Relaxed point defects in TiO2 (Pbca)

Each is one defect in a periodic cell, named by the atoms that it adds and removes. Nearby atoms may have rearranged, and its site needn't be the most stable one. Unless it was free, the lattice is the bulk crystal's, which may come from another functional.

One interstitial P atom (O64PTi32, charge +2, atomic moments summing to 0.8 μB), loosely relaxed in r2SCAN:
97
Lattice="0 9.1885 -5.4542 0 -9.1885 -5.4542 -10.2708 0 -5.4542" pbc="T T T"
O -8.648 0.111 -14.445
Ti -8.396 -1.163 -13.111
Ti -9.573 3.424 -13.1
O -10.091 -2.116 -13.018
O -7.884 2.488 -13.021
O -6.76 -0.098 -12.814
O -8.485 -4.776 -11.831
O -9.33 -0.08 -11.723
O -4.189 -0.105 -11.72
O -8.635 4.508 -11.717
O -7.55 -2.122 -11.499
Ti -5.87 -1.229 -11.46
O -5.32 2.465 -11.5
Ti -6.991 3.392 -11.441
Ti -9.549 -7.962 -10.367
Ti -8.424 -3.443 -10.368
Ti -3.299 -3.407 -10.387
Ti -4.463 1.14 -10.37
Ti -9.547 1.204 -10.383
Ti -8.359 5.769 -10.389
O -7.873 -7.059 -10.285
O -4.973 -2.48 -10.298
O -7.874 2.124 -10.29
O -10.056 6.777 -10.255
O -2.761 2.151 -10.242
O -6.773 -4.504 -10.051
O -6.071 0.077 -10.099
O -0.941 0.139 -10.061
O -6.755 4.688 -10.08
O -10.15 -2.213 -9.967
O -4.189 -4.478 -8.979
O -9.366 -4.444 -8.963
O -8.65 0.1 -8.987
O -3.499 0.098 -8.994
O -9.354 4.682 -9.014
O -4.158 4.674 -9.009
Ti -0.679 -3.326 -8.903
O -5.314 -7.052 -8.776
O -7.531 -2.465 -8.766
O -2.374 -2.452 -8.795
O -5.309 2.104 -8.784
O -0.19 2.161 -8.792
O -7.51 6.704 -8.758
Ti -6.991 -7.989 -8.697
Ti -5.863 -3.368 -8.703
Ti -6.971 1.163 -8.743
Ti -1.855 1.192 -8.675
Ti -5.86 5.758 -8.682
Ti -4.475 -5.733 -7.655
Ti -3.296 -1.199 -7.654
Ti -9.428 3.333 -7.71
O -2.735 -6.71 -7.574
O -4.96 -2.113 -7.567
Ti -8.391 -1.151 -7.636
O -7.835 2.411 -7.584
Ti -4.417 3.388 -7.649
O -4.96 7.062 -7.561
Ti -3.291 8.008 -7.63
O -2.737 2.474 -7.543
O -10.043 -2.139 -7.371
O -6.756 -0.102 -7.363
O -6.034 4.487 -7.355
O -6.063 -4.675 -7.341
O -1.643 -0.073 -7.337
O -0.955 4.497 -7.327
O -0.855 -4.502 -7.193
O -4.192 -0.096 -6.254
O -9.335 -0.034 -6.265
O -3.504 4.506 -6.262
O -3.468 -4.729 -6.226
O -0.176 -6.667 -6.095
O -5.268 2.459 -6.072
O -0.175 2.484 -6.052
O -2.372 7.072 -6.05
Ti -1.973 -5.993 -6.05
O -7.516 -2.1 -6.033
O -2.425 -2.112 -6.049
Ti -5.855 -1.144 -5.98
Ti -0.728 -1.124 -6.01
Ti -1.86 3.402 -5.981
Ti -0.74 8.097 -5.974
P -0.369 -3.651 -5.891
Ti -6.943 3.398 -5.936
Ti -3.372 -3.374 -4.902
Ti -4.425 1.186 -4.916
O -1.387 -4.326 -4.838
O -4.972 -2.471 -4.843
O -2.757 2.134 -4.82
O -6.08 0.107 -4.626
O -0.957 0.163 -4.645
O -1.638 4.682 -4.6
O -3.507 0.084 -3.533
O -2.424 -2.525 -3.314
Ti -1.845 1.154 -3.326
O -0.185 2.141 -3.329
Ti -0.689 -3.26 -3.055
O -1.622 -0.092 -1.908

One interstitial P atom (O64PTi32, charge +4, atomic moments summing to 0.8 μB), loosely relaxed in r2SCAN:
97
Lattice="0 9.1885 -5.4542 0 -9.1885 -5.4542 -10.2708 0 -5.4542" pbc="T T T"
O -8.62 0.109 -14.474
Ti -8.413 -1.165 -13.149
O -10.089 -2.126 -13.03
O -7.836 2.453 -13.02
Ti -9.506 3.258 -12.979
O -6.755 -0.082 -12.815
O -8.574 -4.684 -11.792
O -9.307 -0.142 -11.721
O -4.196 -0.039 -11.712
O -8.634 4.487 -11.747
O -7.467 -2.105 -11.571
O -5.301 2.487 -11.501
Ti -5.803 -1.146 -11.436
Ti -6.987 3.416 -11.382
Ti -8.125 -3.42 -10.501
O -10.076 -2.638 -10.368
Ti -8.422 5.784 -10.372
Ti -9.505 -7.913 -10.349
O -7.84 -7.038 -10.304
Ti -3.325 -3.446 -10.264
O -4.938 -2.465 -10.303
Ti -9.494 1.089 -10.324
Ti -4.429 1.24 -10.313
O -7.868 2.087 -10.285
O -2.738 2.17 -10.275
O -10.084 6.753 -10.271
O -6.686 -4.512 -10.126
O -6.056 0.097 -10.067
O -6.767 4.692 -10.075
O -0.932 0.165 -10.043
O -9.373 -4.614 -9.196
O -4.176 4.674 -9.07
O -4.199 -4.538 -9.032
O -8.643 0.022 -8.986
O -3.482 0.115 -9.007
O -9.325 4.683 -9.029
O -5.287 -7.078 -8.797
O -7.55 -2.536 -8.782
O -2.396 -2.479 -8.817
O -5.309 2.122 -8.766
O -0.142 2.116 -8.789
O -7.517 6.718 -8.805
Ti -6.951 -8.024 -8.708
Ti -5.841 -3.401 -8.662
Ti -0.695 -3.407 -8.741
Ti -6.987 1.139 -8.71
Ti -1.873 1.271 -8.714
Ti -5.845 5.817 -8.71
Ti -3.296 -1.164 -7.67
Ti -9.528 3.418 -7.681
Ti -4.398 3.453 -7.696
Ti -3.381 8.18 -7.654
O -2.756 -6.748 -7.604
Ti -4.475 -5.824 -7.63
O -4.949 -2.129 -7.581
Ti -8.479 -1.276 -7.618
O -7.846 2.454 -7.574
O -4.979 7.117 -7.584
O -10.208 -2.209 -7.454
O -2.753 2.454 -7.517
O -6.062 -4.695 -7.352
O -0.913 -4.712 -7.391
O -6.807 -0.149 -7.371
O -1.631 -0.074 -7.366
O -0.884 4.281 -7.402
O -6.004 4.521 -7.367
Ti -1.603 5.939 -7.389
O -3.248 4.696 -6.471
O -3.465 -4.705 -6.292
O -9.327 -0.066 -6.273
O -4.215 -0.087 -6.313
Ti -1.884 -5.904 -6.179
O -0.158 -6.705 -6.072
O -7.547 -2.135 -6.079
O -2.385 -2.122 -6.065
Ti -0.754 -1.128 -6.12
O -0.132 2.395 -6.053
O -5.233 2.541 -6.06
Ti -6.954 3.352 -6.061
O -2.338 7.089 -6.077
Ti -5.883 -1.157 -6.019
Ti -1.825 3.301 -5.913
Ti -0.642 8.168 -5.899
Ti -3.374 -3.379 -4.994
Ti -4.437 1.188 -4.969
O -4.982 -2.478 -4.884
O -2.731 2.101 -4.831
O -1.519 -4.505 -4.711
O -6.066 0.107 -4.661
O -1.589 4.688 -4.672
O -0.917 0.025 -4.631
P -0.35 -3.794 -4.065
O -3.511 0.104 -3.604
O -2.556 -2.492 -3.29
Ti -1.774 1.126 -3.317
O -0.152 2.097 -3.348
O -1.648 -0.062 -1.9

One interstitial N atom (NO64Ti32, charge -3), loosely relaxed in r2SCAN:
97
Lattice="0 9.1885 -5.4542 0 -9.1885 -5.4542 -10.2708 0 -5.4542" pbc="T T T"
O -8.488 -0.049 -14.584
O -10.138 1.329 -13.669
Ti -9.778 3.178 -13.34
O -10.092 -2.113 -13.055
Ti -8.401 -1.199 -13.137
O -7.895 2.495 -13.105
O -6.765 -0.079 -12.809
O -8.686 4.496 -11.763
O -8.657 -4.714 -11.711
O -9.307 -0.134 -11.704
O -4.216 -0.103 -11.731
O -7.508 -2.138 -11.532
Ti -5.86 -1.215 -11.458
O -5.367 2.461 -11.548
Ti -7.072 3.421 -11.541
Ti -3.267 -3.396 -10.364
Ti -9.575 1.196 -10.402
Ti -4.481 1.179 -10.403
O -2.872 2.123 -10.362
Ti -8.447 5.712 -10.431
O -7.918 -7.052 -10.298
Ti -8.429 -3.403 -10.328
O -4.953 -2.476 -10.301
O -10.062 -2.442 -10.305
O -7.898 2.107 -10.346
O -10.112 6.709 -10.313
Ti -9.675 -7.946 -10.21
O -6.746 -4.504 -10.091
O -6.117 0.069 -10.098
O -1.007 0.085 -10.118
O -6.784 4.674 -10.129
O -4.183 -4.501 -8.979
O -9.319 -4.444 -8.99
O -8.675 0.119 -8.984
O -3.525 0.122 -9.02
O -9.357 4.687 -9.03
O -4.192 4.681 -9.005
O -5.308 -7.072 -8.791
O -7.506 -2.458 -8.792
O -2.385 -2.477 -8.785
Ti -1.789 1.315 -8.78
O -5.342 2.124 -8.797
O -7.525 6.659 -8.762
Ti -6.987 -8.006 -8.728
Ti -5.847 -3.388 -8.695
Ti -0.702 -3.446 -8.67
Ti -7.012 1.184 -8.745
Ti -5.862 5.764 -8.74
Ti -3.251 -1.114 -7.695
Ti -9.555 3.358 -7.653
Ti -4.444 3.42 -7.662
Ti -3.273 7.999 -7.667
O -2.73 -6.726 -7.594
Ti -4.368 -5.78 -7.616
O -10.085 -2.112 -7.569
O -4.965 -2.112 -7.574
Ti -8.433 -1.115 -7.578
O -7.859 2.493 -7.611
O -2.774 2.478 -7.568
O -4.971 7.065 -7.589
O -6.073 -4.676 -7.364
O -6.767 -0.071 -7.372
O -6.081 4.5 -7.373
O -0.978 4.464 -7.419
O -0.911 -4.693 -7.309
O -1.675 -0.112 -7.345
O -0.137 -6.931 -6.381
O -9.344 -0.13 -6.252
O -4.203 -0.079 -6.288
O -3.523 4.512 -6.266
O -3.501 -4.723 -6.238
O -7.514 -2.118 -6.057
O -2.403 -2.107 -6.064
O -5.325 2.481 -6.061
O -0.205 2.503 -6.076
O -2.403 7.067 -6.054
Ti -5.834 -1.202 -5.994
Ti -0.729 -1.149 -6.015
Ti -7.023 3.41 -5.954
Ti -1.878 3.418 -5.981
Ti -0.685 7.998 -5.978
Ti -1.658 -5.859 -5.772
Ti -3.268 -3.411 -4.985
Ti -4.433 1.194 -4.938
O -2.751 2.126 -4.864
O -4.984 -2.462 -4.849
O -1.62 -4.297 -4.682
O -6.047 0.105 -4.659
O -0.956 0.091 -4.656
O -1.632 4.688 -4.632
N -0.619 -6.435 -4.172
O -3.506 0.1 -3.555
O -0.203 2.161 -3.464
O -2.401 -2.452 -3.301
Ti -0.688 -3.384 -3.244
Ti -1.86 1.206 -3.241
O -1.632 -0.101 -1.927

One interstitial N atom (NO64Ti32, charge -1), loosely relaxed in r2SCAN:
97
Lattice="0 9.1885 -5.4542 0 -9.1885 -5.4542 -10.2708 0 -5.4542" pbc="T T T"
O -8.507 -0.045 -14.568
O -10.204 1.492 -13.75
O -10.097 -2.107 -13.064
Ti -8.404 -1.205 -13.116
O -7.864 2.495 -13.07
Ti -9.591 3.36 -13.102
O -6.766 -0.08 -12.809
O -9.347 -0.085 -11.759
O -8.652 4.508 -11.757
O -8.662 -4.701 -11.721
O -4.209 -0.097 -11.746
O -7.524 -2.117 -11.527
O -5.339 2.47 -11.541
Ti -7.006 3.412 -11.471
Ti -5.856 -1.198 -11.448
Ti -8.436 -3.406 -10.352
Ti -3.278 -3.392 -10.397
Ti -9.565 1.181 -10.378
Ti -4.459 1.183 -10.419
O -2.81 2.119 -10.357
Ti -8.428 5.759 -10.392
Ti -9.595 -8.003 -10.272
O -7.904 -7.068 -10.3
O -10.101 -2.473 -10.336
O -4.962 -2.468 -10.31
O -7.89 2.114 -10.333
O -10.098 6.71 -10.338
O -6.761 -4.499 -10.104
O -6.094 0.085 -10.102
O -0.969 0.081 -10.102
O -6.765 4.68 -10.117
N -0.384 2.514 -9.186
O -4.201 -4.496 -9.014
O -9.295 -4.413 -8.962
O -8.652 0.1 -9.016
O -3.529 0.109 -9.02
O -9.353 4.689 -9.028
O -4.194 4.673 -9.011
O -5.312 -7.074 -8.806
O -2.397 -2.471 -8.81
O -7.512 -2.446 -8.8
O -5.333 2.122 -8.802
O -7.524 6.66 -8.773
Ti -6.975 -8.028 -8.73
Ti -5.864 -3.385 -8.719
Ti -0.704 -3.415 -8.72
Ti -7.002 1.186 -8.724
Ti -1.906 1.217 -8.743
Ti -5.846 5.772 -8.729
Ti -4.434 -5.765 -7.682
Ti -3.273 -1.184 -7.68
Ti -4.45 3.409 -7.666
Ti -3.277 7.995 -7.681
O -2.753 -6.706 -7.608
O -10.099 -2.102 -7.601
O -4.977 -2.12 -7.58
Ti -8.433 -1.147 -7.617
O -7.89 2.481 -7.599
O -2.764 2.466 -7.569
Ti -9.575 3.384 -7.647
O -4.966 7.066 -7.593
O -6.079 -4.679 -7.38
O -0.955 -4.672 -7.377
O -6.771 -0.078 -7.367
O -6.081 4.493 -7.376
O -0.954 4.518 -7.362
O -1.699 -0.133 -7.347
O -3.52 -4.701 -6.289
O -9.363 -0.083 -6.302
O -4.207 -0.095 -6.294
O -3.526 4.508 -6.282
O -0.221 -6.773 -6.228
O -7.531 -2.106 -6.057
O -2.402 -2.142 -6.071
O -5.332 2.474 -6.07
O -2.402 7.074 -6.077
Ti -1.846 -5.815 -6.001
Ti -5.841 -1.201 -5.992
Ti -0.734 -1.167 -6.018
O -0.182 2.531 -6.025
Ti -7.02 3.415 -5.975
Ti -1.878 3.433 -5.991
Ti -0.702 8.02 -6.002
Ti -3.265 -3.431 -4.954
Ti -4.428 1.188 -4.958
O -4.961 -2.486 -4.864
O -2.752 2.122 -4.867
O -1.621 -4.494 -4.671
O -0.95 0.087 -4.654
O -6.048 0.09 -4.648
O -1.646 4.697 -4.644
O -3.511 0.092 -3.569
O -0.192 2.125 -3.388
Ti -0.696 -3.407 -3.269
O -2.396 -2.48 -3.345
Ti -1.868 1.191 -3.276
O -1.646 -0.092 -1.93

One interstitial N atom (NO64Ti32, charge +1), loosely relaxed in r2SCAN:
97
Lattice="0 9.1885 -5.4542 0 -9.1885 -5.4542 -10.2708 0 -5.4542" pbc="T T T"
O -8.638 0.106 -14.447
Ti -8.41 -1.191 -13.064
Ti -9.528 3.405 -13.096
O -10.091 -2.107 -13.026
O -7.867 2.491 -13.048
O -6.76 -0.061 -12.806
O -5.285 2.273 -11.791
O -8.664 -4.678 -11.729
O -9.344 -0.084 -11.716
O -4.169 -0.089 -11.68
O -8.59 4.524 -11.741
O -7.521 -2.096 -11.504
Ti -5.832 -1.127 -11.423
Ti -6.939 3.503 -11.44
N -4.874 3.29 -10.837
Ti -9.552 -8.023 -10.358
Ti -8.407 -3.403 -10.399
Ti -3.254 -3.343 -10.422
Ti -9.515 1.222 -10.386
Ti -8.418 5.825 -10.374
O -7.893 -7.073 -10.32
O -10.093 -2.475 -10.31
O -4.957 -2.45 -10.304
O -7.838 2.149 -10.329
O -2.638 2.053 -10.304
O -10.117 6.731 -10.305
Ti -4.378 1.274 -10.241
O -6.765 -4.485 -10.104
O -6.068 0.135 -10.081
O -0.915 0.077 -10.069
O -6.845 4.771 -10.021
O -9.337 -4.496 -9.011
O -4.143 -4.446 -9.046
O -8.648 0.106 -9.006
O -3.492 0.111 -8.98
O -9.36 4.712 -8.994
O -5.344 -7.044 -8.902
O -4.211 4.739 -8.924
O -7.524 -2.471 -8.783
O -2.388 -2.444 -8.821
O -0.155 2.121 -8.775
O -7.546 6.768 -8.772
Ti -7.031 -8.016 -8.72
Ti -5.859 -3.366 -8.731
Ti -0.717 -3.391 -8.704
Ti -6.998 1.183 -8.708
Ti -1.82 1.186 -8.676
O -5.309 2.069 -8.682
Ti -5.875 5.806 -8.67
Ti -4.397 -5.82 -7.924
Ti -8.413 -1.168 -7.656
Ti -9.555 3.429 -7.671
O -2.706 -6.648 -7.615
O -10.096 -2.115 -7.591
O -4.959 -2.125 -7.577
Ti -3.276 -1.207 -7.647
O -7.897 2.496 -7.588
O -2.742 2.486 -7.578
Ti -4.419 3.436 -7.584
O -4.956 7.114 -7.569
Ti -3.322 8.116 -7.572
O -6.024 -4.722 -7.431
O -0.997 -4.671 -7.358
O -6.774 -0.096 -7.364
O -0.937 4.503 -7.377
O -1.632 -0.109 -7.338
O -6.096 4.521 -7.339
O -9.33 -0.086 -6.28
O -4.197 -0.102 -6.288
O -3.5 4.52 -6.271
O -0.174 -6.714 -6.057
O -2.411 -2.177 -6.094
O -7.536 -2.103 -6.06
O -5.321 2.493 -6.057
O -0.158 2.503 -6.056
O -2.376 7.091 -6.097
Ti -1.801 -5.843 -6.002
O -3.889 -5.081 -6.022
Ti -5.852 -1.195 -5.974
Ti -0.715 -1.185 -5.974
Ti -7.006 3.413 -5.985
Ti -1.842 3.429 -5.976
Ti -0.697 8.021 -5.985
Ti -4.415 1.165 -4.966
O -2.757 2.145 -4.856
Ti -3.243 -3.308 -4.75
O -4.969 -2.474 -4.846
O -1.694 -4.477 -4.698
O -1.623 4.718 -4.654
O -6.07 0.085 -4.642
O -0.944 0.106 -4.644
O -3.515 0.135 -3.542
Ti -0.666 -3.422 -3.255
O -2.389 -2.446 -3.345
Ti -1.827 1.179 -3.294
O -0.162 2.136 -3.349
O -1.619 -0.048 -1.909

One interstitial N atom (NO64Ti32, charge +3), loosely relaxed in r2SCAN:
97
Lattice="0 9.1885 -5.4542 0 -9.1885 -5.4542 -10.2708 0 -5.4542" pbc="T T T"
O -8.677 0.113 -14.467
Ti -8.413 -1.142 -13.121
Ti -9.447 3.543 -13.112
O -10.069 -2.134 -12.987
O -7.836 2.515 -13.038
O -6.791 -0.078 -12.826
O -4.262 -0.081 -11.832
O -8.631 -4.686 -11.74
O -9.366 -0.092 -11.738
O -8.648 4.507 -11.681
O -7.53 -2.107 -11.53
Ti -5.846 -1.225 -11.503
O -5.312 2.491 -11.533
Ti -6.996 3.435 -11.427
Ti -4.571 1.173 -10.466
Ti -9.503 -7.952 -10.421
Ti -8.381 -3.4 -10.411
O -2.671 1.825 -10.446
O -7.856 -7.076 -10.34
Ti -3.304 -3.312 -10.342
O -10.09 -2.512 -10.284
O -4.966 -2.452 -10.311
Ti -9.514 1.136 -10.32
O -7.88 2.114 -10.32
Ti -8.402 5.839 -10.343
O -10.092 6.77 -10.286
O -1.1 0.173 -10.166
O -6.751 -4.483 -10.098
O -6.054 0.065 -10.083
O -6.763 4.702 -10.085
N -2.139 0.86 -9.565
O -3.249 0.042 -9.3
O -9.288 -4.457 -9.005
O -4.192 -4.469 -8.996
O -8.638 0.096 -9.001
O -9.323 4.734 -8.999
O -4.199 4.671 -9.004
O -0.009 2.215 -8.868
O -5.309 -7.058 -8.801
O -7.523 -2.455 -8.79
O -2.381 -2.458 -8.792
O -5.279 2.083 -8.793
O -7.514 6.739 -8.799
Ti -6.981 -7.979 -8.719
Ti -5.857 -3.402 -8.693
Ti -0.662 -3.315 -8.712
Ti -6.987 1.19 -8.692
Ti -5.85 5.79 -8.739
Ti -4.413 -5.76 -7.68
Ti -1.267 1.496 -7.732
Ti -9.526 3.42 -7.697
Ti -4.462 3.406 -7.653
Ti -3.302 8.038 -7.698
O -2.732 -6.698 -7.595
O -10.1 -2.12 -7.592
O -4.939 -2.079 -7.611
Ti -8.384 -1.212 -7.625
Ti -3.244 -1.249 -7.579
O -7.871 2.484 -7.602
O -4.968 7.054 -7.595
O -2.753 2.51 -7.528
O -0.923 -4.666 -7.361
O -6.779 -0.081 -7.353
O -6.069 4.496 -7.378
O -6.065 -4.658 -7.348
O -1.601 -0.213 -7.311
O -0.905 4.528 -7.341
O -3.503 -4.737 -6.255
O -4.19 -0.054 -6.336
O -0.313 2.342 -6.263
O -3.504 4.546 -6.252
O -9.376 -0.121 -6.246
O -0.151 -6.722 -6.131
Ti -1.784 -5.737 -6.108
O -2.412 -2.158 -6.089
O -7.511 -2.112 -6.071
O -5.307 2.496 -6.074
O -2.411 7.091 -6.083
Ti -0.717 7.942 -6.142
Ti -5.825 -1.158 -5.982
Ti -6.981 3.444 -5.997
Ti -0.679 -1.259 -5.901
Ti -1.916 3.588 -5.898
Ti -3.307 -3.467 -4.903
O -4.951 -2.481 -4.87
Ti -4.422 1.212 -4.942
O -2.747 2.158 -4.854
O -1.633 -4.565 -4.625
O -6.06 0.102 -4.643
O -0.929 0.073 -4.62
O -1.603 4.749 -4.59
O -3.497 0.103 -3.606
O -2.391 -2.485 -3.367
O -0.178 2.173 -3.429
Ti -0.763 -3.46 -3.304
Ti -1.862 1.208 -3.306
O -1.65 -0.091 -1.951

One interstitial N atom (NO64Ti32, charge +5), loosely relaxed in r2SCAN:
97
Lattice="0 9.1885 -5.4542 0 -9.1885 -5.4542 -10.2708 0 -5.4542" pbc="T T T"
O -8.702 0.126 -14.485
Ti -8.431 -1.124 -13.138
Ti -9.454 3.568 -13.13
O -10.08 -2.119 -12.986
O -7.867 2.513 -13.039
O -6.808 -0.084 -12.837
O -8.62 -4.681 -11.759
O -4.281 -0.09 -11.796
O -9.428 -0.038 -11.777
O -8.666 4.534 -11.706
O -5.39 2.491 -11.599
O -7.567 -2.101 -11.543
Ti -5.875 -1.281 -11.528
Ti -7.052 3.46 -11.448
Ti -4.794 1.183 -10.524
O -2.685 1.722 -10.457
Ti -9.454 -7.894 -10.421
Ti -8.39 -3.407 -10.422
O -7.846 -7.063 -10.342
Ti -3.306 -3.287 -10.349
O -10.107 -2.53 -10.285
O -4.975 -2.43 -10.295
Ti -9.499 1.148 -10.266
O -7.901 2.143 -10.295
Ti -8.401 5.839 -10.327
O -10.097 6.79 -10.278
O -6.753 -4.472 -10.108
O -6.181 0.073 -10.13
O -6.783 4.706 -10.082
O -1.233 0.128 -9.964
N -2.388 0.602 -9.932
O -3.341 0.005 -9.361
O -9.296 -4.49 -9.047
O -4.206 -4.468 -9.007
O -8.643 0.103 -8.973
O -4.217 4.615 -8.992
O -9.337 4.742 -9.014
O -5.311 -7.056 -8.818
O -7.531 -2.449 -8.806
O -2.401 -2.446 -8.792
O -5.266 2.036 -8.81
O -0.07 2.158 -8.841
O -7.519 6.741 -8.796
Ti -6.971 -7.976 -8.709
Ti -5.85 -3.398 -8.686
Ti -0.663 -3.264 -8.746
Ti -5.874 5.768 -8.733
Ti -7.012 1.2 -8.641
Ti -4.43 -5.748 -7.699
Ti -9.51 3.438 -7.704
Ti -3.306 8.02 -7.674
O -2.739 -6.705 -7.578
O -10.067 -2.16 -7.62
O -4.957 -2.125 -7.561
Ti -8.318 -1.234 -7.63
Ti -1.148 1.456 -7.553
O -2.691 2.427 -7.56
O -7.878 2.48 -7.582
Ti -4.421 3.341 -7.624
O -4.978 7.037 -7.577
O -6.084 -4.658 -7.361
O -0.915 -4.627 -7.373
Ti -3.23 -1.391 -7.42
O -6.051 4.464 -7.38
O -1.673 -0.246 -7.307
O -6.771 -0.089 -7.335
O -0.908 4.512 -7.346
O -3.53 -4.757 -6.252
O -4.195 -0.101 -6.3
O -3.508 4.521 -6.269
Ti -0.639 7.87 -6.253
Ti -1.769 -5.683 -6.201
O -9.437 -0.118 -6.217
O -0.297 2.366 -6.19
O -0.168 -6.709 -6.122
O -7.523 -2.11 -6.066
O -5.296 2.465 -6.092
O -2.412 7.094 -6.065
O -2.388 -2.234 -6.026
Ti -6.946 3.476 -6.007
Ti -5.825 -1.176 -5.936
Ti -0.651 -1.247 -5.887
Ti -1.927 3.606 -5.884
Ti -4.411 1.194 -4.923
Ti -3.349 -3.545 -4.845
O -4.956 -2.504 -4.83
O -2.744 2.148 -4.849
O -1.658 -4.622 -4.611
O -6.069 0.096 -4.624
O -0.932 0.062 -4.595
O -1.62 4.763 -4.585
O -3.494 0.092 -3.581
Ti -0.8 -3.511 -3.356
O -0.181 2.171 -3.407
O -2.404 -2.519 -3.335
Ti -1.864 1.193 -3.297
O -1.667 -0.083 -1.894

One interstitial N atom (NO64Ti32, charge -2, atomic moments summing to 0.9 μB), loosely relaxed in r2SCAN:
97
Lattice="0 9.1885 -5.4542 0 -9.1885 -5.4542 -10.2708 0 -5.4542" pbc="T T T"
O -8.506 -0.04 -14.576
O -10.175 1.4 -13.713
Ti -9.712 3.263 -13.255
O -10.093 -2.115 -13.056
Ti -8.402 -1.203 -13.137
O -7.889 2.497 -13.093
O -6.766 -0.082 -12.813
O -8.677 4.493 -11.766
O -8.662 -4.712 -11.709
O -9.329 -0.107 -11.743
O -4.213 -0.104 -11.739
O -7.517 -2.13 -11.532
Ti -5.856 -1.216 -11.461
O -5.353 2.462 -11.545
Ti -7.049 3.419 -11.521
Ti -3.271 -3.395 -10.376
Ti -9.571 1.193 -10.398
Ti -4.489 1.174 -10.412
Ti -8.446 5.727 -10.426
O -7.914 -7.06 -10.301
Ti -8.425 -3.398 -10.337
O -10.076 -2.451 -10.316
O -4.957 -2.477 -10.308
O -7.892 2.108 -10.343
O -2.853 2.119 -10.348
O -10.109 6.71 -10.321
Ti -9.647 -7.959 -10.234
O -6.751 -4.504 -10.094
O -6.108 0.072 -10.102
O -0.999 0.089 -10.116
O -6.783 4.675 -10.127
N -0.545 2.702 -9.478
O -4.184 -4.502 -8.987
O -9.305 -4.421 -8.968
O -8.666 0.109 -9.001
O -3.528 0.114 -9.021
O -9.358 4.686 -9.028
O -4.194 4.677 -9.007
O -5.305 -7.075 -8.79
O -7.504 -2.453 -8.795
O -2.39 -2.476 -8.794
Ti -1.847 1.274 -8.761
O -5.34 2.121 -8.798
O -7.525 6.66 -8.773
Ti -6.98 -8.011 -8.727
Ti -5.851 -3.39 -8.702
Ti -0.707 -3.436 -8.682
Ti -7.01 1.187 -8.74
Ti -5.859 5.764 -8.741
Ti -3.263 -1.141 -7.693
Ti -9.561 3.372 -7.659
Ti -4.447 3.416 -7.662
Ti -3.273 7.999 -7.672
O -2.722 -6.722 -7.577
Ti -4.379 -5.778 -7.636
O -10.089 -2.106 -7.578
O -4.97 -2.114 -7.577
Ti -8.43 -1.12 -7.592
O -7.873 2.488 -7.609
O -2.772 2.473 -7.566
O -4.97 7.064 -7.595
O -6.064 -4.678 -7.365
O -6.769 -0.073 -7.37
O -1.686 -0.119 -7.351
O -6.084 4.498 -7.375
O -0.962 4.494 -7.391
O -0.928 -4.69 -7.33
O -0.174 -6.882 -6.334
O -9.35 -0.113 -6.266
O -4.202 -0.088 -6.287
O -3.521 4.508 -6.271
O -3.487 -4.731 -6.245
O -7.52 -2.117 -6.059
O -2.399 -2.125 -6.068
O -5.327 2.479 -6.062
O -0.194 2.513 -6.059
O -2.403 7.067 -6.065
Ti -5.838 -1.201 -5.994
Ti -0.73 -1.155 -6.015
Ti -7.022 3.413 -5.963
Ti -1.877 3.422 -5.978
Ti -0.691 8.006 -5.981
Ti -1.724 -5.854 -5.839
Ti -3.267 -3.417 -4.973
O -4.972 -2.477 -4.861
Ti -4.431 1.19 -4.945
O -2.751 2.127 -4.857
O -1.612 -4.379 -4.671
O -6.049 0.1 -4.653
O -0.951 0.089 -4.657
O -1.637 4.69 -4.634
O -3.505 0.098 -3.558
O -0.196 2.147 -3.441
O -2.399 -2.464 -3.324
Ti -0.689 -3.375 -3.247
Ti -1.859 1.201 -3.247
O -1.635 -0.103 -1.931
